Relaxed point defects in Fe6Ga (R-3m)

Each is one defect in a periodic cell, named by the atoms that it adds and removes. Nearby atoms may have rearranged, and its site needn't be the most stable one. Unless it was free, the lattice is the bulk crystal's, which may come from another functional.

One Fe vacancy (Fe65Ga11, net moment 166.3 μB), relaxed in r2SCAN:
76
Lattice="-6.1105 -5.8798 5.8061 -8.1473 2.3519 -5.8061 2.0368 -10.5836 0" pbc="T T T"
Ga -6.108 -8.239 -5.791
Fe -6.117 -3.541 -4.921
Fe -8.143 -0.015 -4.942
Fe -6.11 -5.9 -4.151
Fe -8.155 -2.37 -4.178
Fe -6.112 1.169 -4.159
Fe -8.149 -4.707 -3.298
Fe -4.079 -4.705 -3.286
Fe -10.183 -1.183 -3.299
Fe -6.111 -1.192 -3.297
Fe -6.104 -8.241 -3.237
Fe -6.109 -10.629 -2.54
Fe -8.172 -7.042 -2.535
Fe -4.043 -7.042 -2.535
Fe -10.189 -3.532 -2.523
Fe -6.113 -3.548 -2.505
Fe -4.086 0.002 -2.512
Fe -8.047 -9.355 -1.636
Fe -4.167 -9.357 -1.638
Fe -6.11 -5.992 -1.631
Fe -10.185 -5.877 -1.644
Fe -2.033 -5.874 -1.647
Fe -8.147 -2.371 -1.646
Fe -4.085 -2.353 -1.635
Fe -12.212 -2.348 -1.638
Fe -8.119 -11.727 -0.881
Fe -10.135 -8.232 -0.877
Fe -2.085 -8.227 -0.884
Fe -12.214 -4.705 -0.882
Fe -8.123 -4.741 -0.879
Fe -4.099 -4.739 -0.875
Fe -2.038 -1.179 -0.886
Fe -6.138 -1.138 -0.883
Ga -10.193 -10.594 0.007
Ga -2.03 -10.589 0
Ga -6.111 -10.44 -0.045
Ga -12.202 -7.068 -0.005
Ga -8.027 -7.12 -0.038
Ga -4.198 -7.121 -0.04
Ga -0.019 -7.06 -0.008
Ga -10.164 -3.524 -0.014
Ga -6.112 -3.493 0.006
Ga -2.048 -3.541 -0.007
Fe -10.176 -12.946 0.877
Fe -6.11 -12.894 0.865
Fe -8.182 -9.423 0.914
Fe -4.043 -9.423 0.913
Fe 0 -9.409 0.876
Fe -10.156 -5.89 0.868
Fe -2.07 -5.897 0.862
Fe -6.112 -5.829 0.918
Fe -4.064 -2.347 0.889
Fe -8.149 -11.758 1.639
Fe -4.064 -11.756 1.644
Fe 0.016 -11.758 1.649
Fe -10.192 -8.236 1.646
Fe -6.115 -8.223 1.59
Fe -2.037 -8.233 1.638
Fe -8.145 -4.68 1.643
Fe -4.074 -4.693 1.647
Fe -8.144 -14.113 2.505
Fe -6.109 -10.565 2.483
Fe -2.03 -10.587 2.516
Fe -4.086 -7.057 2.488
Fe -8.147 -7.047 2.489
Fe -6.104 -3.513 2.524
Fe -6.108 -12.924 3.288
Fe -2.018 -12.928 3.305
Fe -8.152 -9.399 3.296
Fe -4.073 -9.406 3.296
Fe -6.112 -5.872 3.303
Fe -6.11 -8.229 4.149
Fe -6.123 -15.281 4.164
Fe -4.063 -11.757 4.169
Fe -4.079 -14.114 4.934
Fe -6.108 -10.584 4.915

One Ga vacancy (Fe66Ga10, net moment 170.2 μB), relaxed in r2SCAN:
76
Lattice="-6.1105 -5.8798 5.8061 -8.1473 2.3519 -5.8061 2.0368 -10.5836 0" pbc="T T T"
Fe -8.147 0.161 -5.002
Fe -6.114 -3.51 -4.922
Fe -8.144 -2.319 -4.175
Fe -6.113 -5.822 -4.124
Fe -6.072 1.155 -4.136
Fe -6.117 -8.223 -3.45
Fe -8.152 -4.684 -3.297
Fe -4.068 -4.699 -3.288
Fe -10.172 -1.175 -3.302
Fe -6.11 -1.175 -3.292
Fe -6.11 -10.567 -2.534
Fe -4.09 -7.055 -2.526
Fe -8.149 -7.045 -2.519
Fe -10.18 -3.533 -2.517
Fe -6.1 -3.507 -2.493
Fe -4.065 -0.01 -2.505
Fe -12.179 -2.332 -1.671
Fe -8.145 -9.4 -1.645
Fe -4.077 -9.402 -1.644
Fe -10.206 -5.871 -1.635
Fe -6.114 -5.875 -1.625
Fe -2.042 -5.885 -1.646
Fe -8.146 -2.341 -1.642
Fe -4.043 -2.338 -1.629
Fe -8.148 -11.753 -0.883
Fe -10.198 -8.235 -0.875
Fe -6.112 -8.225 -0.922
Fe -2.038 -8.233 -0.876
Fe -8.16 -4.697 -0.877
Fe -4.066 -4.694 -0.873
Fe -6.095 -1.174 -0.876
Fe -12.352 -4.635 -0.82
Fe -1.895 -1.098 -0.813
Ga -10.203 -10.604 0.007
Ga -6.107 -10.579 -0.017
Ga -2.005 -10.587 0.007
Ga -8.147 -7.056 0.002
Ga -4.074 -7.055 -0.002
Ga 0.015 -7.075 -0.001
Ga -12.236 -7.036 0.001
Ga -10.216 -3.525 -0.007
Ga -6.113 -3.532 0.017
Ga -2.018 -3.507 -0.007
Fe -10.326 -13.014 0.813
Fe 0.131 -9.476 0.82
Fe -6.126 -12.937 0.876
Fe -8.155 -9.417 0.873
Fe -4.061 -9.414 0.877
Fe -10.183 -5.879 0.876
Fe -6.108 -5.886 0.922
Fe -2.023 -5.876 0.875
Fe -4.073 -2.358 0.883
Fe -8.177 -11.774 1.629
Fe -4.075 -11.771 1.642
Fe -10.179 -8.227 1.646
Fe -6.107 -8.236 1.625
Fe -2.015 -8.241 1.635
Fe -8.144 -4.709 1.644
Fe -4.076 -4.712 1.645
Fe -0.042 -11.779 1.671
Fe -8.156 -14.102 2.505
Fe -6.121 -10.604 2.493
Fe -2.041 -10.578 2.517
Fe -8.131 -7.056 2.526
Fe -4.072 -7.066 2.519
Fe -6.111 -3.544 2.534
Fe -6.111 -12.937 3.292
Fe -2.049 -12.936 3.302
Fe -8.153 -9.413 3.288
Fe -4.069 -9.428 3.297
Fe -6.104 -5.889 3.45
Fe -6.149 -15.266 4.136
Fe -6.108 -8.29 4.124
Fe -4.077 -11.792 4.175
Fe -6.107 -10.602 4.922
Fe -4.074 -14.272 5.002
